Relaxed surfaces of Sr10Bi4O3 (I4/mmm)

Miller indices refer to the conventional cell with roughly a = 5.1 Å, c = 40.2 Å. A slab's termination, or an adsorbate's site, needn't be the most stable one. Unless it was free, the lattice is the bulk crystal's, which may come from another functional.

A (001) slab (16 Bi, 12 O and 40 Sr atoms), relaxed in r2SCAN+rVV10:
68
Lattice="5.0621 0 0 0 10.1242 0 0 0 53.8234" pbc="T T F"
Sr 0 2.062 6.964
Sr 2.531 9.383 7.505
O 0 10.068 7.827
Sr 0 5.129 10.098
Sr 0 10.087 10.15
Bi 2.531 2.48 10.388
Bi 2.531 7.621 10.508
O 0 5.063 12.651
Sr 2.531 5.046 12.849
Sr 0 2.543 12.876
Sr 2.531 0.012 12.971
Sr 0 7.581 12.955
O 0 10.123 13.124
Bi 2.531 2.59 15.337
Bi 2.531 7.53 15.347
Sr 0 0.016 15.756
Sr 0 5.048 15.936
Sr 2.531 2.513 18.67
Sr 2.531 7.61 18.671
Bi 0 0 19.267
Bi 0 5.06 19.31
Sr 2.531 0 21.664
Sr 0 2.524 21.667
Sr 2.531 5.061 21.669
Sr 0 7.599 21.666
O 2.531 2.528 21.814
O 2.531 7.594 21.813
Bi 0 0 24.319
Sr 2.531 2.531 24.299
Bi 0 5.062 24.319
Sr 2.531 7.592 24.299
Sr 2.531 0 26.911
Sr 0 2.531 26.912
O 2.531 2.531 26.912
Sr 2.531 5.062 26.913
Sr 0 7.593 26.912
O 2.531 7.593 26.912
Bi 0 0 29.505
Sr 2.531 2.531 29.524
Bi 0 5.063 29.504
Sr 2.531 7.594 29.525
O 2.531 2.534 32.01
O 2.531 7.592 32.011
Sr 2.531 0.001 32.154
Sr 0 2.538 32.157
Sr 2.531 5.062 32.16
Sr 0 7.587 32.157
Bi 0 0.002 34.513
Bi 0 5.062 34.556
Sr 2.531 2.549 35.153
Sr 2.531 7.576 35.152
Sr 0 0.014 37.887
Sr 0 5.046 38.067
Bi 2.531 2.472 38.487
Bi 2.531 7.656 38.476
O 0 5.063 40.7
Sr 0 2.519 40.947
Sr 2.531 5.05 40.852
Sr 0 7.605 40.868
Sr 2.531 0.016 40.975
O 0 10.123 41.173
Bi 2.531 7.565 43.315
Bi 2.531 2.582 43.436
Sr 0 5.099 43.673
Sr 0 10.057 43.726
O 0 5.118 45.996
Sr 2.531 5.803 46.319
Sr 0 3 46.859

A (001) slab (4 Bi, 3 O and 10 Sr atoms), relaxed in RPBE with the first 7 atoms held:
17
Lattice="5.1471 0 0 0 5.1471 0 0 0 33.0391" pbc="T T F"
O 0 0 12.952
Sr 2.574 0 13.255
Sr 0 2.574 13.255
Bi 2.574 2.574 15.755
Sr 0 0 16.544
Sr 2.574 2.574 19.233
Bi 0 0 20.021
Sr 2.574 0 7.502
Sr 0 2.574 7.502
O 0 0 7.917
Sr 0 0 10.415
Bi 2.574 2.574 10.565
Sr 2.574 0 22.607
Sr 0 2.574 22.607
O 2.574 2.574 22.858
Bi 0 0 25.07
Sr 2.574 2.574 25.371

A (001) slab with N added as an adsorbate (4 Bi, 1 N, 3 O and 10 Sr atoms), relaxed in RPBE with the first 12 atoms held:
18
Lattice="5.1471 0 0 0 5.1471 0 0 0 33.0391" pbc="T T F"
Sr 2.574 2.574 6.418
Bi 0 0 6.719
O 2.574 2.574 8.931
Sr 2.574 0 9.182
Sr 0 2.574 9.182
Bi 0 0 11.768
Sr 2.574 2.574 12.556
Sr 0 0 15.246
Bi 2.574 2.574 16.034
Sr 2.574 0 18.534
Sr 0 2.574 18.534
O 0 0 18.837
Bi 2.573 2.574 21.064
Sr 0.001 0 21.439
O 5.143 0 23.836
Sr 2.571 0 24.399
Sr 5.144 2.574 24.4
N 2.57 2.574 24.862

A (001) slab with H added as an adsorbate (4 Bi, 1 H, 3 O and 10 Sr atoms), relaxed in RPBE with the first 12 atoms held:
18
Lattice="5.1471 0 0 0 5.1471 0 0 0 33.0391" pbc="T T F"
Sr 2.574 2.574 6.418
Bi 0 0 6.719
O 2.574 2.574 8.931
Sr 2.574 0 9.182
Sr 0 2.574 9.182
Bi 0 0 11.768
Sr 2.574 2.574 12.556
Sr 0 0 15.246
Bi 2.574 2.574 16.034
Sr 2.574 0 18.534
Sr 0 2.574 18.534
O 0 0 18.837
Bi 2.574 2.573 21.312
Sr 0.001 5.147 21.334
O 0.001 5.146 23.883
Sr 2.575 0 24.154
Sr 0 2.572 24.154
H 2.575 2.572 24.848

A (001) slab with OH added as an adsorbate (4 Bi, 1 H, 4 O and 10 Sr atoms), relaxed in RPBE with the first 12 atoms held:
19
Lattice="5.1471 0 0 0 5.1471 0 0 0 33.0391" pbc="T T F"
Sr 2.574 2.574 6.418
Bi 0 0 6.719
O 2.574 2.574 8.931
Sr 2.574 0 9.182
Sr 0 2.574 9.182
Bi 0 0 11.768
Sr 2.574 2.574 12.556
Sr 0 0 15.246
Bi 2.574 2.574 16.034
Sr 2.574 0 18.534
Sr 0 2.574 18.534
O 0 0 18.837
Bi 2.575 2.574 21.246
Sr 0.001 0 21.361
O 0.002 0.001 23.879
Sr 2.577 0.002 24.255
Sr 0.004 2.575 24.254
O 2.575 2.574 25.022
H 2.577 2.575 26.003
